Relaxed structures from a DFT study of Ge on N's site in GaN (P63mc)

They can include metastable forms and reference structures, such as a clean host or a free molecule. Learned potentials proposed many of the starting structures, and made any amorphous part.

A periodic cell (Ga78GeN77, net moment 1 μB), relaxed in HSE06:
156
Lattice="11.1438 -2.7574 5.1846 -1.592 -8.2721 10.3692 6.3679 -5.5148 -10.3692" pbc="T T T"
N 7.955 -6.437 -8.416
Ga 6.352 -7.357 -7.801
N 6.352 -7.356 -5.859
N 9.573 -7.367 -5.852
N 4.757 -4.608 -5.857
N 12.731 -7.339 -5.79
Ga 7.962 -6.47 -5.271
Ga 6.374 -9.176 -5.187
Ga 9.55 -9.192 -5.175
Ga 4.78 -6.432 -5.19
Ga 11.133 -6.428 -5.176
N 7.965 -6.502 -3.352
N 6.312 -3.641 -3.351
N 6.368 -9.192 -3.234
N 9.555 -9.202 -3.228
N 12.734 -9.19 -3.232
N 15.906 -9.199 -3.25
N 4.788 -6.426 -3.23
N 11.131 -6.429 -3.22
N 3.179 -3.676 -3.234
Ga 7.962 -4.596 -2.935
Ga 4.779 -10.103 -2.594
Ga 7.959 -10.11 -2.594
Ga 11.149 -10.118 -2.596
Ga 14.321 -10.114 -2.594
Ga 9.538 -7.359 -2.593
Ga 12.725 -7.353 -2.59
Ga 15.902 -7.365 -2.615
Ga 6.387 -7.347 -2.601
Ga 4.789 -4.581 -2.602
Ge 7.935 -4.614 -0.693
N 6.355 -12.87 -0.637
N 4.756 -10.131 -0.643
N 7.955 -10.116 -0.639
N 11.181 -10.15 -0.645
N 14.333 -10.109 -0.639
N 9.616 -7.471 -0.639
N 6.35 -7.413 -0.639
N 12.737 -7.354 -0.635
N 3.196 -7.343 -0.636
N 4.721 -4.574 -0.637
N 11.206 -4.593 -0.635
N 3.165 -1.83 -0.637
Ga 4.763 -11.957 0.005
Ga 11.16 -11.97 -0.007
Ga 7.941 -11.941 -0.003
Ga 14.329 -11.943 0
Ga 9.592 -9.272 0
Ga 3.183 -9.183 -0.007
Ga 6.344 -9.233 -0.006
Ga 12.744 -9.195 -0.001
Ga 4.797 -6.42 0.006
Ga 11.137 -6.447 0.005
Ga 14.329 -6.44 -0.004
Ga 3.132 -3.673 -0.001
Ga 1.579 -0.917 0.005
Ga 8.013 -6.71 0.124
Ga 6.161 -3.487 0.128
N 9.543 -14.695 1.947
N 11.152 -11.955 1.946
N 3.18 -9.186 1.945
N 6.361 -9.2 1.943
N 4.766 -11.953 1.954
N 7.956 -11.946 1.95
N 14.331 -11.943 1.955
N 9.568 -9.212 1.954
N 12.742 -9.196 1.954
N 1.592 -6.433 1.955
N 4.78 -6.432 1.963
N 11.138 -6.439 1.962
N 3.167 -3.682 1.951
N 9.592 -3.655 2.047
N 7.962 -6.509 2.055
N 6.307 -3.638 2.056
Ga 6.364 -12.868 2.576
Ga 9.556 -12.863 2.576
Ga 12.741 -12.864 2.592
Ga 4.769 -10.107 2.573
Ga 7.96 -10.102 2.575
Ga 11.157 -10.123 2.596
Ga 14.341 -10.102 2.594
Ga 3.183 -7.352 2.59
Ga 6.345 -7.378 2.632
Ga 9.576 -7.386 2.637
Ga 12.738 -7.359 2.587
Ga 1.582 -4.597 2.598
Ga 4.743 -4.604 2.633
Ga 7.942 -4.609 2.55
Ga 11.172 -4.616 2.634
Ga 3.187 -1.844 2.576
Ga 6.354 -1.802 2.641
N 6.369 -12.866 4.528
N 9.572 -12.875 4.519
N 12.739 -12.863 4.545
N 1.622 -10.115 4.542
N 4.781 -10.09 4.514
N 7.965 -10.087 4.519
N 11.149 -10.116 4.549
N 12.71 -7.36 4.54
N 3.183 -7.35 4.545
N 1.592 -4.591 4.549
N 7.948 -4.603 4.526
N 14.313 -15.622 4.572
N 6.354 -7.364 4.576
N 9.555 -7.364 4.577
N 4.765 -4.607 4.575
N 11.141 -4.606 4.571
Ga 4.741 -11.931 5.098
Ga 7.992 -11.929 5.1
Ga 12.728 -14.693 5.201
Ga 11.148 -11.951 5.186
Ga 3.199 -9.186 5.183
Ga 6.37 -9.203 5.191
Ga 9.557 -9.2 5.195
Ga 12.74 -9.194 5.185
Ga 1.601 -6.426 5.186
Ga 4.77 -6.441 5.204
Ga 7.952 -6.437 5.179
Ga 11.135 -6.444 5.2
Ga 6.366 -3.678 5.179
Ga 9.532 -3.687 5.169
N 8.017 -11.918 7.023
N 12.724 -14.701 7.145
N 11.148 -11.95 7.14
N 3.181 -9.184 7.134
N 6.371 -9.208 7.147
N 9.555 -9.193 7.146
N 1.587 -6.434 7.138
N 7.954 -6.437 7.137
N 11.139 -6.44 7.143
N 4.777 -6.445 7.15
Ga 9.542 -12.859 7.766
Ga 12.739 -12.866 7.775
Ga 1.599 -10.112 7.776
Ga 4.769 -10.12 7.772
Ga 7.965 -10.128 7.768
Ga 11.146 -10.112 7.777
Ga -0.001 -7.352 7.779
Ga 6.37 -7.366 7.779
Ga 9.546 -7.352 7.773
Ga 3.179 -7.35 7.777
N 8.001 -10.058 9.734
N 11.155 -10.106 9.735
N 4.711 -9.996 9.726
N 6.384 -7.365 9.733
N 3.164 -7.312 9.727
N 9.562 -7.327 9.727
Ga 11.206 -11.944 10.374
Ga 6.362 -9.197 10.376
Ga 3.134 -9.126 10.367
Ga 9.589 -9.139 10.373
Ga 8.222 -11.795 10.523
N 11.148 -11.95 12.327
N 6.365 -9.194 12.333
N 9.552 -9.186 12.326
Ga 7.958 -10.078 13.005

A periodic cell (Ga78GeN77, charge -1), relaxed in HSE06:
156
Lattice="11.1438 -2.7574 5.1846 -1.592 -8.2721 10.3692 6.3679 -5.5148 -10.3692" pbc="T T T"
N 7.956 -6.434 -8.416
Ga 6.351 -7.353 -7.802
N 9.573 -7.362 -5.85
N 6.356 -7.347 -5.86
N 4.756 -4.609 -5.859
N 12.73 -7.337 -5.794
Ga 7.964 -6.461 -5.263
Ga 6.379 -9.166 -5.185
Ga 9.553 -9.185 -5.172
Ga 4.779 -6.431 -5.19
Ga 11.135 -6.424 -5.174
N 7.961 -6.5 -3.351
N 6.308 -3.644 -3.351
N 15.905 -9.199 -3.255
N 6.37 -9.189 -3.234
N 9.556 -9.197 -3.225
N 12.734 -9.188 -3.236
N 4.785 -6.427 -3.232
N 11.13 -6.425 -3.22
N 3.175 -3.674 -3.237
Ga 7.961 -4.594 -2.884
Ga 4.782 -10.1 -2.592
Ga 7.961 -10.105 -2.592
Ga 11.149 -10.115 -2.595
Ga 14.321 -10.113 -2.596
Ga 15.9 -7.365 -2.616
Ga 6.386 -7.342 -2.591
Ga 9.533 -7.348 -2.585
Ga 12.721 -7.349 -2.588
Ga 4.785 -4.582 -2.593
Ge 7.964 -4.593 -0.658
N 6.357 -12.868 -0.634
N 4.747 -10.144 -0.641
N 7.955 -10.12 -0.637
N 11.177 -10.148 -0.644
N 14.331 -10.109 -0.64
N 6.314 -7.452 -0.642
N 9.602 -7.46 -0.636
N 12.733 -7.354 -0.635
N 3.183 -7.35 -0.637
N 4.656 -4.585 -0.641
N 11.272 -4.584 -0.634
N 3.164 -1.83 -0.635
Ga 4.759 -11.963 0.005
Ga 11.162 -11.971 -0.007
Ga 7.946 -11.943 -0.002
Ga 14.331 -11.947 -0.002
Ga 9.587 -9.257 -0.001
Ga 6.335 -9.247 -0.004
Ga 12.741 -9.191 -0.003
Ga 4.79 -6.422 -0.002
Ga 11.127 -6.424 -0.002
Ga 14.326 -6.436 -0.006
Ga 3.109 -3.674 0
Ga 1.58 -0.916 0.004
Ga 7.958 -6.68 0.096
Ga 6.153 -3.557 0.096
N 9.543 -14.694 1.948
N 11.153 -11.955 1.946
N 3.182 -9.186 1.944
N 6.36 -9.204 1.946
N 4.765 -11.954 1.955
N 7.958 -11.945 1.95
N 14.332 -11.943 1.955
N 9.568 -9.21 1.953
N 12.741 -9.194 1.953
N 7.956 -6.512 2.05
N 1.593 -6.43 1.954
N 4.777 -6.432 1.962
N 11.137 -6.433 1.959
N 3.161 -3.679 1.955
N 6.3 -3.64 2.052
N 9.614 -3.642 2.054
Ga 7.955 -4.599 2.516
Ga 6.365 -12.866 2.577
Ga 9.557 -12.863 2.576
Ga 12.742 -12.87 2.588
Ga 4.77 -10.109 2.576
Ga 7.961 -10.1 2.576
Ga 11.156 -10.121 2.594
Ga 14.339 -10.102 2.595
Ga 3.184 -7.35 2.589
Ga 6.346 -7.376 2.629
Ga 9.568 -7.377 2.625
Ga 12.731 -7.353 2.584
Ga 1.58 -4.594 2.6
Ga 4.744 -4.602 2.629
Ga 11.173 -4.603 2.625
Ga 3.188 -1.842 2.577
Ga 6.357 -1.811 2.628
N 6.372 -12.862 4.525
N 9.572 -12.873 4.517
N 12.735 -12.865 4.543
N 1.646 -10.112 4.543
N 4.789 -10.092 4.516
N 7.967 -10.087 4.517
N 11.145 -10.116 4.547
N 12.688 -7.361 4.538
N 3.189 -7.349 4.546
N 7.947 -4.603 4.515
N 14.311 -15.621 4.571
N 6.352 -7.366 4.576
N 9.547 -7.362 4.571
N 1.596 -4.584 4.551
N 4.764 -4.605 4.576
N 11.144 -4.605 4.572
Ga 4.744 -11.934 5.105
Ga 7.992 -11.928 5.11
Ga 12.726 -14.695 5.198
Ga 11.147 -11.95 5.186
Ga 14.323 -11.943 5.177
Ga 3.212 -9.186 5.188
Ga 6.375 -9.204 5.196
Ga 9.556 -9.196 5.195
Ga 12.735 -9.193 5.183
Ga 1.609 -6.421 5.188
Ga 4.773 -6.439 5.205
Ga 7.949 -6.432 5.171
Ga 11.124 -6.441 5.197
Ga 6.369 -3.677 5.171
Ga 9.53 -3.688 5.157
N 8.022 -11.915 7.022
N 12.723 -14.699 7.144
N 11.154 -11.945 7.137
N 3.19 -9.184 7.138
N 6.375 -9.21 7.149
N 9.56 -9.188 7.143
N 1.596 -6.429 7.141
N 7.954 -6.436 7.135
N 11.138 -6.437 7.142
N 4.78 -6.443 7.153
Ga 9.545 -12.852 7.784
Ga 12.74 -12.863 7.779
Ga 1.605 -10.111 7.779
Ga 4.776 -10.13 7.782
Ga 7.972 -10.13 7.787
Ga 11.148 -10.109 7.78
Ga 3.184 -7.352 7.781
Ga 6.373 -7.37 7.782
Ga 9.546 -7.351 7.776
Ga 0.004 -7.349 7.78
N 11.172 -10.095 9.736
N 4.713 -10.017 9.732
N 8.037 -10.017 9.737
N 6.383 -7.368 9.735
N 3.167 -7.318 9.73
N 9.573 -7.311 9.728
Ga 11.224 -11.938 10.377
Ga 6.375 -9.22 10.37
Ga 3.145 -9.141 10.367
Ga 9.6 -9.131 10.375
Ga 8.181 -11.829 10.468
N 11.164 -11.943 12.333
N 6.368 -9.196 12.333
N 9.564 -9.177 12.331
Ga 7.969 -10.085 12.994
